Relaxed structures from a DFT study of an O vacancy in amorphous In-Ga-Zn oxide (In:Ga:Zn = 1:4:1)

They can include metastable forms and reference structures, such as a clean host or a free molecule. Learned potentials proposed many of the starting structures, and made any amorphous part.

A periodic cell (Ga48In12O101Zn12, charge +2), relaxed in HSE06:
173
Lattice="12.8658 0 0 0 12.8658 0 0 0 12.8658" pbc="T T T"
O 10.281 1.482 0.072
O 4.661 6.369 0.213
Ga 0.072 7.306 0.191
O 12.852 9.151 0.341
O 12.495 3.518 0.385
Ga 9.717 6.579 0.391
In 6.555 7.081 0.532
O 7.362 2.007 0.565
Ga 8.695 0.734 0.652
Zn 7.441 10.412 0.749
O 4.204 0.482 0.752
O 1.722 6.854 0.799
Ga 4.12 11.297 0.766
Ga 7.887 3.888 0.869
Zn 4.617 4.571 0.894
O 9.574 4.758 1.02
O 2.232 11.576 1.013
O 11.467 6.719 1.075
Ga 11.564 2.126 1.217
Ga 5.653 1.595 1.309
In 2.044 0.803 1.398
O 6.43 8.928 1.539
O 6.634 5.163 1.614
O 12.815 0.868 1.687
Zn 11.861 4.86 1.659
O 8.99 10.146 1.927
O 3.009 4.378 1.984
Ga 12.322 9.563 2.067
O 8.916 6.974 2.182
Ga 1.932 5.782 2.252
O 11.659 11.295 2.342
O 9.202 0.396 2.415
O 5.286 3.034 2.381
O 4.387 10.726 2.519
Ga 9.842 11.572 2.65
O 6.329 0.488 2.712
O 11.098 3.072 2.724
O 8.095 3.407 2.795
Ga 9.258 8.58 2.844
O 1.021 9.44 2.947
O 2.448 1.941 3.047
O 0.342 5.303 2.964
Zn 2.468 10.752 3.047
Ga 5.549 9.367 3.06
Ga 12.753 12.578 3.114
In 9.292 5.133 3.159
O 11.065 8.803 3.282
Ga 3.721 3.307 3.374
Ga 6.416 4.305 3.405
O 2.718 6.999 3.427
O 1.616 12.411 3.633
In 7.971 1.554 3.846
O 5.562 7.772 4.029
O 4.728 4.841 4.125
O 6.446 10.659 4.122
Ga 5.64 12.327 4.067
Ga 1.728 8.329 4.24
O 11.729 0.43 4.441
Ga 11.282 2.268 4.353
Ga 4.203 6.537 4.381
O 7.548 5.564 4.457
O 8.343 8.658 4.489
O 9.489 11.347 4.466
Ga 2.717 0.856 4.563
O 10.604 5.639 4.618
O 2.992 9.556 4.715
O 4.091 2.147 4.863
In 12.719 5.462 4.945
O 6.771 3.062 4.978
Ga 7.209 7.274 5.037
O 0.235 7.644 5.03
Ga 11.663 8.831 5.026
O 4.001 12.311 4.968
O 9.629 2.021 5.119
Ga 7.99 10.403 5.051
O 6.729 0.42 5.339
O 12.383 3.285 5.384
O 12.184 10.621 5.429
Ga 10.895 11.985 5.506
Ga 5.61 1.931 5.845
O 1.68 4.76 5.902
Ga 3.437 10.814 5.96
O 1.791 1.402 6.149
O 3.494 6.913 6.067
Zn 7.579 4.334 6.177
Ga 1.028 3.087 6.387
Ga 10.155 5.751 6.434
O 6.277 7.495 6.599
O 8.731 6.899 6.691
O 10.956 8.53 6.683
O 1.81 11.421 6.663
O 8.056 10.637 6.831
O 9.361 4.179 6.943
O 11.922 5.934 6.94
Ga 4.608 8.116 6.949
O 4.736 9.946 6.909
Ga 9.742 2.367 6.959
Ga 0.316 10.404 7.04
O 10.236 12.679 7.005
Zn 7.844 12.688 7.055
Ga 2.574 5.738 7.218
Zn 9.152 8.891 7.33
Ga 1.9 0.2 7.543
O 0.974 8.772 7.464
O 5.207 2.196 7.588
O 6.541 5.018 7.627
Ga 12.47 7.543 7.629
O 8.219 1.641 7.657
O 11.24 2.02 7.977
Ga 7.354 6.711 7.997
O 3.521 4.398 8.078
O 0.924 3.269 8.236
O 6.265 12.433 8.17
O 12.011 11.01 8.296
O 3.456 12.496 8.338
Ga 11.47 0.056 8.366
In 6.323 10.396 8.446
Ga 5.369 3.942 8.525
O 1.512 6.534 8.555
O 4.075 7.661 8.608
O 7.609 8.669 8.57
O 0.502 0.386 8.666
Ga 4.964 0.761 8.828
Ga 12.102 3.236 9.043
Ga 2.508 3.379 9.229
Ga 2.372 8.189 9.17
O 11.766 7.891 9.332
Ga 7.946 1.81 9.457
O 11.265 4.76 9.531
O 3.494 1.948 9.671
O 8.075 6.419 9.655
Ga 3.092 11.212 9.659
O 6.418 2.77 9.767
O 4.601 10.241 9.77
O 1.819 9.829 9.858
In 11.82 9.897 10.033
O 9.312 2.836 10.138
O 5.066 4.906 10.179
O 10.985 12.847 10.159
O 8.153 0.255 10.383
Ga 11.58 6.357 10.354
Zn 4.773 6.79 10.38
In 9.019 4.809 10.461
O 9.828 9.84 10.533
Zn 1.742 5.924 10.567
In 8.156 8.422 10.63
O 7.062 10.463 10.571
O 5.309 0.272 10.663
O 12.466 2.248 10.662
Zn 9.419 11.679 10.697
In 0.463 0.187 10.752
O 1.849 4.064 10.826
O 2.903 7.38 10.858
Zn 10.515 1.669 11.034
O 2.467 12.228 11.071
Ga 5.968 3.747 11.28
O 5.986 8.047 11.322
Ga 6.778 12.189 11.273
O 0.146 6.529 11.425
Ga 5.259 9.728 11.398
O 12.732 11.181 11.402
O 10.149 6.231 11.457
In 3.733 1.244 11.612
Ga 0.73 3.111 11.899
O 7.517 4.45 11.972
In 1.583 10.386 12.196
O 1.692 1.567 12.309
O 4.887 2.912 12.526
O 8.372 7.752 12.62
O 3.564 9.637 12.556
O 5.691 11.122 12.643
O 8.17 12.037 12.708
Zn 3.279 7.638 12.784

A periodic cell (Ga48In12O101Zn12, charge +2), relaxed in r2SCAN:
173
Lattice="12.8658 0 0 0 12.8658 0 0 0 12.8658" pbc="T T T"
O 10.317 1.504 0.025
O 4.745 6.369 0.225
Ga 9.866 6.927 0.433
O 7.44 2.018 0.524
O 12.635 3.233 0.491
In 6.664 7.11 0.548
Ga 8.751 0.708 0.588
O 1.87 6.855 0.568
Zn 7.612 10.309 0.662
O 4.261 0.538 0.754
Zn 4.679 4.563 0.85
Ga 4.273 11.427 0.759
Ga 8.063 3.92 0.871
O 11.535 7.954 0.876
O 9.87 4.973 1.048
O 2.362 11.61 0.99
Ga 5.731 1.624 1.282
Ga 11.615 1.833 1.287
In 1.908 0.765 1.473
O 6.416 8.962 1.488
Zn 11.758 4.535 1.61
O 6.808 5.218 1.604
O 12.758 0.567 1.855
O 2.993 4.349 1.855
Ga 1.881 5.738 2.048
O 8.954 10.158 2.045
O 9.013 7.077 2.182
Ga 12.007 9.302 2.185
O 5.332 3.102 2.312
O 0.979 9.274 2.349
O 11.584 11.122 2.25
O 9.268 0.445 2.351
O 4.434 10.831 2.505
O 6.375 0.529 2.705
O 11.12 2.92 2.699
O 8.213 3.448 2.743
O 0.186 5.46 2.661
Ga 9.848 11.612 2.7
Zn 2.432 10.745 2.854
O 2.415 1.996 3.04
Ga 9.268 8.638 3.023
Ga 5.583 9.463 3.005
In 9.335 5.227 3.179
O 2.67 6.941 3.246
Ga 3.734 3.32 3.301
Ga 6.471 4.318 3.367
Ga 12.702 12.184 3.431
O 10.995 8.711 3.592
O 1.678 12.392 3.577
In 8.063 1.534 3.831
O 5.471 7.814 3.917
Ga 1.621 8.334 3.858
O 4.738 4.871 4.03
Ga 5.638 12.366 4.056
Ga 4.136 6.551 4.241
O 6.407 10.684 4.16
Ga 11.344 2.142 4.348
O 7.574 5.613 4.447
O 11.63 0.342 4.498
Ga 2.735 0.859 4.519
O 8.206 8.678 4.524
O 2.819 9.582 4.47
O 9.322 11.563 4.486
O 10.627 5.6 4.672
O 0.222 7.596 4.698
O 4.14 2.151 4.778
In 12.745 5.484 4.774
O 6.822 3.119 4.922
Ga 7.046 7.31 4.855
O 12.405 10.814 4.886
O 3.999 12.314 4.975
O 9.648 2.129 5.106
Ga 7.98 10.446 5.082
O 6.718 0.48 5.33
O 12.442 3.31 5.277
Ga 11.916 9.018 5.282
Ga 10.847 11.598 5.645
Ga 5.638 1.994 5.801
O 1.753 4.76 5.76
Ga 3.362 10.747 5.797
O 3.617 6.928 5.984
O 1.822 1.432 6.104
Zn 7.654 4.337 6.166
O 10.466 9.719 6.229
Ga 1.044 3.117 6.341
Ga 10.264 5.721 6.512
O 6.447 7.53 6.543
O 1.815 11.371 6.679
O 4.629 9.895 6.831
O 7.842 10.777 6.846
Ga 9.815 2.373 6.936
O 12.059 5.95 6.865
Ga 4.754 8.071 6.916
O 0.167 8.804 6.883
O 9.399 4.192 7.011
Ga 2.692 5.709 7.046
O 9.09 7.021 7.001
Zn 7.798 12.752 7.026
O 10.34 12.583 7.073
Zn 9.138 9.058 7.347
Ga 1.946 0.215 7.473
O 5.244 2.304 7.545
O 8.278 1.657 7.622
O 6.651 5.075 7.622
Ga 0.726 10.29 7.713
Ga 12.818 7.271 7.841
O 11.329 2.041 7.919
Ga 7.506 6.772 7.997
O 3.591 4.489 8.088
O 0.985 3.413 8.206
O 6.279 12.535 8.24
O 1.716 6.783 8.257
O 3.536 12.592 8.258
Ga 11.559 0 8.375
In 6.323 10.459 8.394
Ga 5.46 3.998 8.51
O 0.568 0.428 8.626
O 4.43 7.519 8.612
O 7.641 8.716 8.565
O 12.226 10.954 8.689
Ga 5.005 0.888 8.845
Ga 12.143 3.267 8.997
O 2.029 9.745 9.014
Ga 2.563 3.485 9.249
Ga 2.777 8.046 9.234
Ga 8.041 1.82 9.425
O 12.017 7.751 9.435
O 11.275 4.803 9.496
Ga 3.216 11.214 9.456
O 3.535 2.018 9.677
O 6.468 2.712 9.747
O 4.62 10.125 9.727
O 7.995 6.459 9.762
O 9.373 2.903 10.099
O 11.052 0.071 10.168
O 5.183 4.86 10.211
O 8.238 0.301 10.405
In 9.123 4.899 10.441
Zn 5.077 6.735 10.413
In 11.948 9.766 10.436
Ga 11.734 6.268 10.483
O 7.077 10.508 10.519
O 12.528 2.326 10.607
In 8.223 8.502 10.617
O 9.902 9.868 10.608
In 0.459 0.18 10.731
O 5.304 0.265 10.682
Zn 9.561 11.741 10.773
O 1.996 4.05 10.939
O 3.099 7.299 10.879
O 2.458 12.051 10.897
Zn 10.584 1.761 11.016
Ga 6.848 12.236 11.243
Ga 6.123 3.692 11.284
Zn 2.008 5.877 11.415
O 6.077 8.091 11.382
Ga 5.369 9.798 11.388
O 10.221 6.391 11.515
In 3.764 1.29 11.632
O 0.601 8.818 11.678
O 12.711 11.355 11.706
O 0.086 5.954 11.794
Ga 0.785 3.06 11.903
O 7.671 4.447 11.989
In 1.678 10.511 12.231
O 1.709 1.445 12.275
O 4.975 2.93 12.512
O 3.705 9.71 12.521
O 5.832 11.192 12.643
O 8.335 11.973 12.643
O 8.442 8.005 12.67
Zn 3.535 7.808 12.825
Ga 0.222 7.483 12.852

A periodic cell (Ga48In12O101Zn12, charge +2), relaxed in HSE06:
173
Lattice="12.8658 0 0 0 12.8658 0 0 0 12.8658" pbc="T T T"
O 10.328 1.47 0.028
O 4.754 6.394 0.25
Ga 9.876 6.908 0.438
O 12.632 3.213 0.47
Ga 8.747 0.727 0.602
O 7.447 2.043 0.557
O 1.863 6.86 0.585
In 6.666 7.125 0.55
O 4.297 0.535 0.737
Zn 7.572 10.377 0.696
Ga 4.269 11.418 0.746
Ga 8.063 3.94 0.892
Zn 4.675 4.581 0.863
O 11.542 7.953 0.878
O 2.371 11.616 0.966
O 9.87 4.973 1.086
Ga 5.74 1.63 1.301
Ga 11.633 1.807 1.274
In 1.913 0.75 1.455
O 6.452 8.962 1.51
Zn 11.765 4.494 1.629
O 6.818 5.239 1.614
O 12.777 0.549 1.84
O 2.991 4.36 1.874
O 8.957 10.182 2.031
Ga 1.876 5.745 2.064
O 9.024 7.097 2.18
Ga 11.999 9.304 2.186
O 5.338 3.117 2.313
O 11.579 11.124 2.253
O 9.239 0.445 2.365
O 0.967 9.278 2.362
O 4.406 10.773 2.469
O 6.37 0.557 2.738
O 11.136 2.877 2.688
O 0.192 5.433 2.679
Ga 9.851 11.624 2.706
O 8.212 3.477 2.768
Zn 2.428 10.736 2.846
O 2.469 1.96 3.003
Ga 9.254 8.664 3.01
Ga 5.582 9.463 3.005
In 9.313 5.27 3.186
Ga 3.744 3.319 3.298
O 2.657 6.941 3.268
Ga 6.47 4.337 3.372
Ga 12.705 12.177 3.426
O 10.977 8.726 3.585
O 1.677 12.384 3.572
In 8.062 1.569 3.835
O 5.461 7.827 3.932
Ga 1.606 8.338 3.865
O 4.737 4.883 4.019
O 6.401 10.708 4.143
Ga 5.655 12.395 4.093
Ga 4.131 6.558 4.246
Ga 11.342 2.129 4.345
O 7.564 5.637 4.45
O 11.623 0.331 4.478
Ga 2.738 0.853 4.503
O 8.183 8.698 4.505
O 2.801 9.579 4.479
O 9.322 11.548 4.485
O 10.625 5.581 4.664
O 0.202 7.596 4.69
O 4.127 2.166 4.791
In 12.737 5.482 4.779
O 6.811 3.139 4.929
Ga 7.037 7.329 4.868
O 12.399 10.809 4.881
O 3.997 12.308 4.957
O 9.651 2.111 5.11
Ga 7.966 10.459 5.075
O 6.716 0.513 5.346
O 12.445 3.298 5.267
Ga 11.906 9.018 5.275
Ga 10.845 11.584 5.637
Ga 5.626 2.024 5.809
O 1.736 4.756 5.773
Ga 3.361 10.74 5.79
O 3.63 6.91 5.996
O 1.817 1.422 6.083
Zn 7.64 4.362 6.171
O 10.465 9.713 6.226
Ga 1.039 3.106 6.334
Ga 10.257 5.721 6.498
O 6.446 7.534 6.556
O 1.819 11.354 6.686
O 4.628 9.89 6.819
O 7.828 10.778 6.839
Ga 9.812 2.38 6.935
O 12.043 5.958 6.856
Ga 4.752 8.07 6.923
O 0.154 8.796 6.882
O 9.394 4.194 6.99
Ga 2.691 5.697 7.047
O 9.08 7.019 6.978
Zn 7.774 12.762 7.039
O 10.36 12.566 7.065
Zn 9.131 9.054 7.337
Ga 1.931 0.204 7.449
O 8.298 1.651 7.644
O 5.255 2.312 7.56
O 6.649 5.089 7.637
Ga 0.727 10.271 7.715
Ga 12.807 7.268 7.84
O 11.321 2.043 7.919
Ga 7.521 6.774 8.005
O 3.591 4.491 8.101
O 0.994 3.379 8.2
O 1.705 6.773 8.245
O 6.255 12.523 8.238
O 3.514 12.605 8.256
In 6.331 10.457 8.396
Ga 11.556 12.861 8.368
Ga 5.468 4.005 8.526
O 0.557 0.417 8.602
O 4.415 7.533 8.616
O 7.641 8.718 8.572
O 12.249 10.941 8.71
Ga 4.989 0.88 8.843
Ga 12.156 3.245 9
O 2.044 9.726 8.994
Ga 2.565 3.476 9.246
Ga 2.755 8.024 9.23
Ga 8.053 1.835 9.44
O 12.025 7.739 9.443
Ga 3.213 11.203 9.43
O 11.308 4.781 9.504
O 3.552 2.027 9.688
O 4.637 10.153 9.714
O 6.493 2.741 9.756
O 8.059 6.465 9.752
O 9.381 2.909 10.129
O 11.046 0.059 10.152
O 5.201 4.875 10.218
O 8.233 0.295 10.385
Zn 5.061 6.749 10.408
In 11.941 9.767 10.446
In 9.136 4.898 10.47
Ga 11.749 6.25 10.482
O 7.083 10.514 10.515
O 12.549 2.285 10.601
In 8.218 8.503 10.62
O 9.902 9.859 10.614
In 0.465 0.156 10.696
O 5.31 0.286 10.683
Zn 9.549 11.733 10.744
O 1.984 4.035 10.931
O 3.085 7.282 10.873
O 2.432 12.026 10.86
Zn 10.594 1.742 11.019
Ga 6.845 12.24 11.233
Ga 6.139 3.711 11.29
Zn 2.007 5.857 11.43
O 6.075 8.1 11.376
Ga 5.362 9.8 11.373
O 10.261 6.334 11.543
In 3.799 1.33 11.643
O 0.59 8.841 11.691
O 12.712 11.364 11.695
O 0.102 5.974 11.793
Ga 0.797 3.023 11.897
O 7.684 4.447 12.002
In 1.677 10.525 12.213
O 1.749 1.438 12.273
O 4.987 2.957 12.513
O 3.693 9.711 12.494
O 8.443 7.925 12.638
O 5.819 11.178 12.63
O 8.287 12.017 12.65
Ga 0.225 7.493 12.849
Zn 3.522 7.81 12.815

A periodic cell (Ga48In12O101Zn12, charge +2), relaxed in r2SCAN:
173
Lattice="12.8658 0 0 0 12.8658 0 0 0 12.8658" pbc="T T T"
O 10.316 1.492 0.084
O 4.753 6.307 0.079
Ga 0.097 7.313 0.171
O 12.528 3.537 0.406
Ga 9.762 6.585 0.385
O 0.001 9.142 0.4
O 7.405 1.932 0.506
Ga 8.744 0.659 0.623
In 6.649 7.076 0.607
O 4.268 0.441 0.737
Ga 7.954 3.835 0.81
Zn 4.715 4.521 0.847
O 1.753 6.821 0.751
Zn 7.545 10.302 0.753
Ga 4.181 11.249 0.773
O 9.606 4.745 0.951
O 2.289 11.561 1.033
O 11.506 6.699 1.082
Ga 11.595 2.143 1.242
Ga 5.719 1.537 1.314
In 2.08 0.792 1.423
O 6.68 5.128 1.559
O 6.43 8.925 1.554
O 12.846 0.889 1.73
Zn 11.973 4.883 1.69
O 3.101 4.403 1.938
O 9.076 10.097 1.962
Ga 12.429 9.543 2.139
Ga 2.013 5.804 2.237
O 8.951 6.944 2.179
O 9.283 0.368 2.388
O 5.353 3.006 2.352
O 11.748 11.278 2.398
O 4.476 10.781 2.561
O 6.412 0.448 2.704
O 11.141 3.124 2.748
O 8.156 3.367 2.727
Ga 9.925 11.543 2.652
Ga 9.381 8.524 2.88
O 0.446 5.318 2.988
O 1.137 9.45 3.02
O 2.483 1.978 3.054
In 9.396 5.07 3.123
Ga 5.602 9.373 3.108
Zn 2.553 10.776 3.089
Ga 12.813 12.588 3.156
Ga 3.782 3.32 3.34
O 2.875 7.088 3.288
O 11.178 8.761 3.328
Ga 6.498 4.29 3.374
O 1.692 12.437 3.649
In 8.071 1.529 3.828
O 5.675 7.751 4.019
O 4.809 4.825 4.098
Ga 5.685 12.312 4.061
O 6.5 10.647 4.18
Ga 4.295 6.529 4.308
Ga 1.903 8.324 4.303
Ga 11.385 2.308 4.385
O 7.614 5.559 4.416
O 11.797 0.46 4.479
O 8.421 8.651 4.489
O 9.555 11.381 4.475
Ga 2.772 0.898 4.588
O 10.675 5.657 4.589
O 4.167 2.174 4.839
O 3.143 9.602 4.777
O 6.876 3.071 4.936
In 12.811 5.497 4.981
Ga 8.087 10.387 5.039
O 4.067 12.356 5.004
O 9.704 2.083 5.119
Ga 7.3 7.265 5.088
O 0.389 7.653 5.064
Ga 11.804 8.828 5.073
O 6.791 0.437 5.331
O 12.501 3.317 5.4
O 12.276 10.651 5.458
Ga 10.969 11.991 5.527
Ga 5.693 1.967 5.798
O 1.787 4.863 5.943
O 3.482 7.005 5.899
Ga 3.495 10.896 6.036
Zn 7.672 4.357 6.131
O 1.878 1.458 6.177
Ga 1.169 3.182 6.411
Ga 10.207 5.814 6.401
O 8.717 6.902 6.615
O 6.281 7.617 6.63
O 11.018 8.515 6.664
O 8.133 10.7 6.816
O 1.876 11.467 6.753
O 11.948 5.947 6.931
Ga 4.553 8.187 6.871
Ga 9.814 2.434 6.962
O 9.413 4.239 6.97
O 4.799 10.016 7.01
Zn 7.955 12.739 6.988
O 10.278 12.684 7.018
Ga 0.359 10.429 7.108
Ga 2.607 5.998 7.306
Zn 9.341 8.897 7.384
O 5.29 2.395 7.521
O 6.58 5.095 7.523
O 1.034 8.826 7.544
Ga 1.98 0.267 7.598
O 8.292 1.674 7.64
Ga 12.686 7.438 7.777
O 11.305 2.047 7.965
Ga 7.385 6.779 7.975
O 3.504 4.551 8.109
O 6.364 12.537 8.165
O 1.004 3.267 8.269
Ga 5.304 4.121 8.341
O 3.71 7.538 8.345
In 6.52 10.44 8.27
O 3.647 12.698 8.272
Ga 11.532 0.073 8.37
O 12.064 11.039 8.384
O 1.264 6.369 8.543
O 7.811 8.694 8.549
O 0.56 0.439 8.696
Ga 5.173 1.016 8.83
Ga 12.172 3.267 9.027
Ga 2.557 3.48 9.285
O 11.635 7.843 9.284
Ga 8.072 1.621 9.453
Ga 2.704 8.54 9.531
O 11.229 4.727 9.564
O 8.037 6.389 9.64
O 3.609 2.064 9.713
O 4.093 9.941 9.848
Ga 3.681 11.716 9.835
O 6.394 2.235 9.87
O 5.282 4.719 10.119
In 12.021 9.808 10.118
O 11.001 0.099 10.153
O 9.301 2.775 10.154
Ga 11.57 6.356 10.345
O 8.183 0.042 10.356
In 9.061 4.784 10.392
Zn 1.712 6.078 10.44
O 1.282 9.339 10.388
O 6.791 10.38 10.392
In 8.277 8.362 10.627
O 9.926 9.823 10.586
O 5.109 12.797 10.597
O 12.531 2.332 10.68
Zn 9.63 11.667 10.729
In 0.444 0.226 10.788
Zn 4.938 6.444 10.849
O 1.935 4.185 10.881
O 3.147 7.275 10.883
Zn 10.619 1.778 11.078
O 2.448 12.243 11.064
Ga 6.092 3.475 11.204
O 6.087 7.98 11.323
Ga 6.792 12.046 11.256
O 10.091 6.302 11.415
O 0.131 6.453 11.442
Ga 5.217 9.596 11.379
In 3.727 1.29 11.647
O 12.65 11.32 11.564
Ga 0.798 3.208 11.918
O 7.562 4.327 11.897
In 1.549 10.399 12.227
O 1.729 1.627 12.347
O 4.948 2.853 12.516
O 3.615 9.58 12.63
O 5.739 11.031 12.608
O 8.437 7.855 12.677
O 8.21 11.935 12.705
Zn 3.308 7.627 12.842

A periodic cell (Ga48In12O101Zn12, charge +2), relaxed in HSE06:
173
Lattice="12.8658 0 0 0 12.8658 0 0 0 12.8658" pbc="T T T"
O 10.326 1.463 0.086
O 4.784 6.328 0.099
Ga 0.102 7.311 0.185
O 12.522 3.517 0.382
Ga 9.783 6.563 0.384
O 0.001 9.14 0.406
O 7.409 1.961 0.546
Ga 8.739 0.686 0.64
In 6.674 7.088 0.619
O 4.286 0.444 0.737
Ga 7.949 3.85 0.829
O 1.754 6.828 0.78
Zn 7.493 10.38 0.802
Ga 4.163 11.234 0.762
Zn 4.719 4.532 0.856
O 9.6 4.749 0.993
O 2.289 11.571 1.008
O 11.52 6.676 1.085
Ga 11.614 2.12 1.23
Ga 5.721 1.543 1.333
In 2.097 0.788 1.412
O 6.691 5.145 1.57
O 6.461 8.924 1.576
O 0.005 0.873 1.708
Zn 11.968 4.847 1.695
O 3.106 4.408 1.948
O 9.061 10.129 1.955
Ga 12.411 9.558 2.134
O 8.955 6.976 2.168
Ga 2.004 5.793 2.252
O 9.262 0.379 2.402
O 5.358 3.019 2.357
O 11.735 11.293 2.39
O 4.447 10.728 2.532
O 6.406 0.475 2.739
O 11.16 3.083 2.733
Ga 9.919 11.561 2.657
O 8.153 3.395 2.757
Ga 9.357 8.558 2.87
O 2.52 1.955 3.038
O 0.448 5.277 2.992
O 1.121 9.466 3.005
In 9.355 5.123 3.129
Ga 5.596 9.374 3.11
Zn 2.548 10.775 3.088
Ga 12.817 12.59 3.141
Ga 3.789 3.318 3.339
O 2.848 7.07 3.32
O 11.152 8.79 3.319
Ga 6.49 4.303 3.382
O 1.689 12.437 3.644
In 8.068 1.562 3.839
O 5.647 7.767 4.037
O 4.801 4.834 4.094
Ga 5.7 12.345 4.103
O 6.489 10.671 4.167
Ga 4.28 6.532 4.325
Ga 1.865 8.332 4.279
Ga 11.378 2.3 4.377
O 7.593 5.586 4.416
O 11.793 0.452 4.459
O 8.388 8.668 4.476
O 9.546 11.379 4.473
Ga 2.777 0.891 4.578
O 10.665 5.634 4.578
O 4.166 2.174 4.845
O 3.112 9.585 4.782
O 6.87 3.092 4.949
In 12.802 5.483 4.972
O 0.349 7.636 4.996
Ga 8.072 10.401 5.032
O 4.06 12.339 4.992
O 9.706 2.067 5.125
Ga 7.279 7.285 5.096
Ga 11.783 8.822 5.068
O 6.787 0.47 5.352
O 12.496 3.304 5.392
O 12.265 10.644 5.45
Ga 10.97 11.987 5.509
Ga 5.686 2 5.811
O 1.769 4.849 5.949
O 3.506 6.973 5.936
Ga 3.488 10.875 6.024
Zn 7.665 4.388 6.136
O 1.879 1.447 6.161
Ga 1.158 3.166 6.402
Ga 10.2 5.824 6.384
O 8.703 6.899 6.601
O 6.278 7.62 6.644
O 10.966 8.517 6.636
O 8.101 10.707 6.809
O 1.884 11.448 6.762
O 9.415 4.244 6.949
O 11.938 5.959 6.901
Ga 4.551 8.178 6.893
Ga 9.816 2.445 6.962
O 4.793 10.01 7.008
Zn 7.934 12.749 7.002
O 10.296 12.662 7.008
Ga 0.349 10.419 7.09
Ga 2.593 5.982 7.304
Zn 9.31 8.916 7.375
O 5.307 2.416 7.54
O 6.582 5.11 7.543
O 0.986 8.798 7.457
Ga 1.982 0.254 7.577
O 8.319 1.666 7.663
Ga 12.686 7.416 7.777
O 11.306 2.045 7.959
Ga 7.4 6.784 7.98
O 3.506 4.561 8.13
O 6.348 12.537 8.179
Ga 11.538 0.067 8.348
O 1.02 3.23 8.261
In 6.503 10.448 8.273
O 3.636 12.725 8.292
Ga 5.303 4.142 8.351
O 3.696 7.565 8.364
O 12.077 11.024 8.383
O 1.257 6.347 8.533
O 7.786 8.701 8.553
O 0.557 0.422 8.665
Ga 5.178 1.031 8.845
Ga 12.194 3.237 9.03
Ga 2.56 3.47 9.284
O 11.652 7.82 9.288
Ga 8.093 1.62 9.47
O 11.274 4.703 9.564
O 8.108 6.399 9.625
Ga 2.761 8.556 9.589
O 3.638 2.085 9.735
Ga 3.68 11.742 9.848
O 6.416 2.217 9.895
O 4.107 9.971 9.861
O 11.012 0.091 10.126
O 5.317 4.725 10.127
In 12.034 9.781 10.093
O 9.315 2.776 10.171
O 8.196 0.028 10.349
Ga 11.597 6.329 10.349
In 9.076 4.779 10.407
Zn 1.717 6.079 10.429
O 1.304 9.35 10.366
O 6.791 10.396 10.388
In 8.268 8.365 10.619
O 9.931 9.803 10.552
Zn 9.643 11.647 10.644
O 5.107 12.806 10.616
In 0.441 0.188 10.741
O 12.56 2.283 10.678
O 1.909 4.179 10.86
Zn 4.957 6.441 10.879
O 3.161 7.259 10.902
Zn 10.633 1.758 11.08
O 2.432 12.257 11.057
Ga 6.112 3.471 11.209
O 6.097 7.996 11.319
Ga 6.792 12.056 11.256
O 10.147 6.221 11.44
O 0.153 6.5 11.437
Ga 5.226 9.605 11.379
O 12.653 11.294 11.527
In 3.748 1.31 11.661
Ga 0.811 3.181 11.916
O 7.582 4.316 11.904
In 1.539 10.397 12.218
O 1.78 1.651 12.369
O 4.964 2.868 12.518
O 8.449 7.779 12.634
O 3.595 9.578 12.612
O 5.718 11.018 12.605
O 8.127 11.995 12.737
Zn 3.311 7.62 12.859
